Relaxed point defects in Mg2ZrHfO6 (R3)

Each is one defect in a periodic cell, named by the atoms that it adds and removes. Nearby atoms may have rearranged, and its site needn't be the most stable one. Unless it was free, the lattice is the bulk crystal's, which may come from another functional.

F in place of one O atom (FHf8Mg16O47Zr8, atomic moments summing to 0.8 μB), relaxed in HSE06:
80
Lattice="-5.2751 -9.1367 0 -10.5501 0 0 -5.2751 -3.0456 -9.4837" pbc="T T T"
Mg -15.829 -12.167 -9.482
Mg -5.297 -3.05 -9.48
Hf -18.472 -10.663 -8.879
Hf -13.194 -10.671 -8.876
Hf -15.818 -6.104 -8.885
Hf -10.554 -6.073 -8.893
O -15.002 -10.814 -7.974
O -9.726 -10.804 -7.967
O -17.711 -9.022 -7.962
O -12.409 -9.038 -7.951
O -14.779 -7.598 -7.975
O -9.5 -7.554 -7.986
O -12.344 -6.266 -7.967
O -7.078 -6.261 -7.965
O -14.991 -4.499 -8.03
O -9.789 -4.443 -7.977
O -12.141 -3.007 -7.985
O -6.919 -3.034 -8.024
Mg -10.524 -9.094 -7.191
Mg -15.832 -9.144 -7.132
Mg -13.171 -4.57 -7.117
Mg -7.92 -4.566 -7.143
Zr -13.197 -7.615 -6.485
Zr -7.916 -7.61 -6.488
Zr -5.232 -3.156 -6.547
Zr -10.559 -3.044 -6.488
O -16.595 -10.513 -5.586
O -14.247 -9.111 -5.58
O -9.03 -9.13 -5.611
O -16.649 -7.777 -5.59
O -11.364 -7.815 -5.581
O -13.957 -5.964 -5.588
O -8.701 -5.967 -5.587
O -11.566 -4.568 -5.601
O -6.367 -4.587 -5.603
O -13.869 -3.224 -5.583
O -8.733 -3.197 -5.588
F -11.445 -10.473 -5.539
Mg -2.656 -1.53 -4.758
Mg -10.559 -6.076 -4.74
Mg -5.275 -6.085 -4.741
Mg -8.008 -1.521 -4.674
Hf -13.183 -4.541 -4.156
Hf -15.85 -9.123 -4.135
Hf -10.519 -9.056 -4.075
Hf -7.911 -4.57 -4.146
O -4.253 -1.477 -3.255
O -12.347 -9.293 -3.234
O -7.104 -9.279 -3.238
O -15.065 -7.489 -3.231
O -9.752 -7.475 -3.214
O -12.123 -6.061 -3.241
O -6.87 -6.044 -3.225
O -9.717 -4.722 -3.227
O -4.439 -4.722 -3.237
O -12.413 -2.915 -3.209
O -7.158 -2.905 -3.25
O -9.524 -1.464 -3.215
Mg -13.187 -7.601 -2.397
Mg -7.894 -7.593 -2.359
Mg -10.55 -3.04 -2.392
Mg -5.281 -3.039 -2.416
Zr -10.558 -6.068 -1.734
Zr -5.27 -6.081 -1.75
Zr -7.921 -1.519 -1.725
Zr -2.635 -1.519 -1.748
O -13.969 -8.991 -0.854
O -8.698 -8.989 -0.869
O -11.607 -7.583 -0.858
O -6.328 -7.58 -0.857
O -8.728 -6.246 -0.852
O -6.046 -4.422 -0.855
O -8.962 -3.037 -0.868
O -3.697 -3.011 -0.86
O -11.367 -1.691 -0.858
O -6.091 -1.676 -0.856
O -13.999 -6.248 -0.849
O -11.333 -4.427 -0.847
Mg -7.907 -4.576 -0.001
Mg -2.646 -4.56 -0.001
